Relaxed surfaces of Ba7Mg2Au10 (Immm)

Miller indices refer to the conventional cell with roughly a = 4.4 Å, b = 4.7 Å, c = 55.0 Å. A slab's termination, or an adsorbate's site, needn't be the most stable one. Unless it was free, the lattice is the bulk crystal's, which may come from another functional.

A (001) slab with Au6Ba4Mg2 beyond the crystal's formula (Au16Ba11Mg4), relaxed in r2SCAN:
31
Lattice="4.4562 0 0 0 4.6794 0 0 0 57.0487" pbc="T T F"
Ba 2.228 0 7.857
Au 0 2.34 8.756
Au 0 0 10.434
Ba 2.228 2.34 11.641
Au 0 0 13.278
Mg 2.228 0 14.844
Mg 0 2.34 14.805
Au 2.228 2.34 16.37
Ba 0 0 18.006
Au 2.228 2.34 19.213
Au 2.228 0 21.018
Ba 0 2.34 21.751
Ba 2.228 0 24.642
Au 0 2.34 25.364
Au 0 0 27.127
Ba 2.228 2.34 28.524
Au 0 0 29.922
Au 0 2.34 31.684
Ba 2.228 0 32.407
Ba 0 2.34 35.298
Au 2.228 0 36.031
Au 2.228 2.34 37.836
Ba 0 0 39.043
Au 2.228 2.34 40.678
Mg 2.228 0 42.205
Mg 0 2.34 42.244
Au 0 0 43.77
Ba 2.228 2.34 45.408
Au 0 0 46.615
Au 0 2.34 48.293
Ba 2.228 0 49.192

A (001) slab with Ba beyond the crystal's formula (Au10Ba8Mg2), relaxed in r2SCAN:
20
Lattice="4.4562 0 0 0 4.6794 0 0 0 43.1888" pbc="T T F"
Ba 0 0 8.279
Au 2.228 2.34 9.217
Au 2.228 0 11.027
Ba 0 2.34 11.823
Ba 2.228 0 14.68
Au 0 2.34 15.406
Au 0 0 17.205
Ba 2.228 2.34 18.413
Au 0 0 20.051
Mg 2.228 0 21.615
Mg 0 2.34 21.574
Au 2.228 2.34 23.138
Ba 0 0 24.776
Au 2.228 2.34 25.984
Au 2.228 0 27.783
Ba 0 2.34 28.508
Ba 2.228 0 31.366
Au 0 2.34 32.161
Au 0 0 33.972
Ba 2.228 2.34 34.91

A (001) slab with Au4Ba3 beyond the crystal's formula (Au14Ba10Mg2), relaxed in r2SCAN:
26
Lattice="4.4562 0 0 0 4.6794 0 0 0 50.9487" pbc="T T F"
Ba 2.228 0 7.876
Au 0 2.34 8.734
Au 0 0 10.384
Ba 2.228 2.34 11.787
Au 0 0 13.176
Au 0 2.34 14.944
Ba 2.228 0 15.664
Ba 0 2.34 18.549
Au 2.228 0 19.29
Au 2.228 2.34 21.088
Ba 0 0 22.288
Au 2.228 2.34 23.93
Mg 2.228 0 25.453
Mg 0 2.34 25.496
Au 0 0 27.019
Ba 2.228 2.34 28.661
Au 0 0 29.861
Au 0 2.34 31.658
Ba 2.228 0 32.399
Ba 0 2.34 35.285
Au 2.228 0 36.005
Au 2.228 2.34 37.772
Ba 0 0 39.161
Au 2.228 2.34 40.565
Au 2.228 0 42.215
Ba 0 2.34 43.072

A (001) slab with Au8Ba7 beyond the crystal's formula (Au18Ba14Mg2), relaxed in r2SCAN:
34
Lattice="4.4562 0 0 0 4.6794 0 0 0 64.1905" pbc="T T F"
Ba 0 0 8.104
Au 2.228 2.34 9.046
Au 2.228 0 10.847
Ba 0 2.34 11.656
Ba 2.228 0 14.53
Au 0 2.34 15.231
Au 0 0 17
Ba 2.228 2.34 18.399
Au 0 0 19.798
Au 0 2.34 21.565
Ba 2.228 0 22.281
Ba 0 2.34 25.169
Au 2.228 0 25.91
Au 2.228 2.34 27.709
Ba 0 0 28.909
Au 2.228 2.34 30.55
Mg 2.228 0 32.075
Mg 0 2.34 32.116
Au 0 0 33.641
Ba 2.228 2.34 35.282
Au 0 0 36.481
Au 0 2.34 38.28
Ba 2.228 0 39.022
Ba 0 2.34 41.91
Au 2.228 0 42.625
Au 2.228 2.34 44.393
Ba 0 0 45.792
Au 2.228 2.34 47.191
Au 2.228 0 48.96
Ba 0 2.34 49.661
Ba 2.228 0 52.535
Au 0 2.34 53.343
Au 0 0 55.145
Ba 2.228 2.34 56.087

A (001) slab with Au2Ba2Mg2 beyond the crystal's formula (Au12Ba9Mg4), relaxed in r2SCAN:
25
Lattice="4.4562 0 0 0 4.6794 0 0 0 49.5758" pbc="T T F"
Ba 0 0 8.115
Au 2.228 2.34 9.444
Mg 2.228 0 11.033
Mg 0 2.34 11.068
Au 0 0 12.598
Ba 2.228 2.34 14.27
Au 0 0 15.456
Au 0 2.34 17.263
Ba 2.228 0 18.014
Ba 0 2.34 20.906
Au 2.228 0 21.623
Au 2.228 2.34 23.39
Ba 0 0 24.788
Au 2.228 2.34 26.186
Au 2.228 0 27.953
Ba 0 2.34 28.67
Ba 2.228 0 31.562
Au 0 2.34 32.312
Au 0 0 34.119
Ba 2.228 2.34 35.306
Au 0 0 36.978
Mg 2.228 0 38.542
Mg 0 2.34 38.508
Au 2.228 2.34 40.132
Ba 0 0 41.461
